Relaxed structures: SrMg5Bi4

In SrMg5Bi4, one Sr atom in 4 was replaced by K, La or Lu. All runs used one cell of 40 atoms, in which the atoms and the lattice relaxed.

K substituting for Sr in SrMg5Bi4 (P-3m1), 1 in 4, relaxed in r2SCAN:
{"group": "P-3m1", "cell": {"a": 9.49, "c": 15.453}, "sites": [["Bi", "2d", "1/3", "2/3", 0.1341], ["Bi", "2d", "1/3", "2/3", 0.6027], ["Bi", "6i", 0.1665, 0.3331, 0.3927], ["Bi", "6i", 0.1686, 0.3372, 0.8642], ["K", "1a", 0, 0, 0], ["Mg", "1b", 0, 0, 0.5], ["Mg", "2d", "1/3", "2/3", 0.3258], ["Mg", "2d", "1/3", "2/3", 0.7986], ["Mg", "3f", 0, 0.5, 0.5], ["Mg", "6i", 0.1652, 0.3304, 0.1972], ["Mg", "6i", 0.1676, 0.3352, 0.6741], ["Sr", "3e", 0, 0.5, 0]]}

K substituting for Sr in SrMg5Bi4 (P-3m1), 1 in 4, relaxed in PBEsol:
{"group": "P-3m1", "cell": {"a": 9.454, "c": 15.294}, "sites": [["Bi", "2d", "1/3", "2/3", 0.1317], ["Bi", "2d", "1/3", "2/3", 0.6005], ["Bi", "6i", 0.1664, 0.3328, 0.3949], ["Bi", "6i", 0.1686, 0.3372, 0.8669], ["K", "1a", 0, 0, 0], ["Mg", "1b", 0, 0, 0.5], ["Mg", "2d", "1/3", "2/3", 0.3252], ["Mg", "2d", "1/3", "2/3", 0.7985], ["Mg", "3f", 0, 0.5, 0.5], ["Mg", "6i", 0.1652, 0.3305, 0.1974], ["Mg", "6i", 0.1677, 0.3354, 0.6749], ["Sr", "3e", 0, 0.5, 0]]}

La substituting for Sr in SrMg5Bi4 (P-3m1), 1 in 4, relaxed in r2SCAN:
{"group": "P-3m1", "cell": {"a": 9.509, "c": 15.313}, "sites": [["Bi", "2d", "1/3", "2/3", 0.1328], ["Bi", "2d", "1/3", "2/3", 0.6092], ["Bi", "6i", 0.1646, 0.3292, 0.8691], ["Bi", "6i", 0.1666, 0.3333, 0.3937], ["La", "1a", 0, 0, 0], ["Mg", "1b", 0, 0, 0.5], ["Mg", "2d", "1/3", "2/3", 0.3275], ["Mg", "2d", "1/3", "2/3", 0.8036], ["Mg", "3f", 0, 0.5, 0.5], ["Mg", "6i", 0.1661, 0.3322, 0.6724], ["Mg", "6i", 0.1677, 0.3354, 0.1993], ["Sr", "3e", 0, 0.5, 0]]}

La substituting for Sr in SrMg5Bi4 (P-3m1), 1 in 4, relaxed in PBEsol:
{"group": "P-3m1", "cell": {"a": 9.489, "c": 15.103}, "sites": [["Bi", "2d", "1/3", "2/3", 0.1302], ["Bi", "2d", "1/3", "2/3", 0.606], ["Bi", "6i", 0.1645, 0.329, 0.8717], ["Bi", "6i", 0.1666, 0.3332, 0.3963], ["La", "1a", 0, 0, 0], ["Mg", "1b", 0, 0, 0.5], ["Mg", "2d", "1/3", "2/3", 0.3278], ["Mg", "2d", "1/3", "2/3", 0.8033], ["Mg", "3f", 0, 0.5, 0.5], ["Mg", "6i", 0.1662, 0.3324, 0.6722], ["Mg", "6i", 0.1678, 0.3355, 0.1991], ["Sr", "3e", 0, 0.5, 0]]}

Lu substituting for Sr in SrMg5Bi4 (P-3m1), 1 in 4, relaxed in r2SCAN:
{"group": "P-3m1", "cell": {"a": 9.488, "c": 15.201}, "sites": [["Bi", "2d", "1/3", "2/3", 0.1324], ["Bi", "2d", "1/3", "2/3", 0.6146], ["Bi", "6i", 0.1599, 0.3199, 0.8739], ["Bi", "6i", 0.1666, 0.3331, 0.3942], ["Lu", "1a", 0, 0, 0], ["Mg", "1b", 0, 0, 0.5], ["Mg", "2d", "1/3", "2/3", 0.3278], ["Mg", "2d", "1/3", "2/3", 0.8109], ["Mg", "3f", 0, 0.5, 0.5], ["Mg", "6i", 0.1653, 0.3306, 0.6751], ["Mg", "6i", 0.1679, 0.3357, 0.1986], ["Sr", "3e", 0, 0.5, 0]]}

Lu substituting for Sr in SrMg5Bi4 (P-3m1), 1 in 4, relaxed in PBEsol:
{"group": "P-3m1", "cell": {"a": 9.468, "c": 14.994}, "sites": [["Bi", "2d", "1/3", "2/3", 0.1297], ["Bi", "2d", "1/3", "2/3", 0.6117], ["Bi", "6i", 0.1598, 0.3196, 0.8762], ["Bi", "6i", 0.1666, 0.3331, 0.397], ["Lu", "1a", 0, 0, 0], ["Mg", "1b", 0, 0, 0.5], ["Mg", "2d", "1/3", "2/3", 0.3278], ["Mg", "2d", "1/3", "2/3", 0.8115], ["Mg", "3f", 0, 0.5, 0.5], ["Mg", "6i", 0.1654, 0.3308, 0.6751], ["Mg", "6i", 0.1679, 0.3359, 0.1984], ["Sr", "3e", 0, 0.5, 0]]}
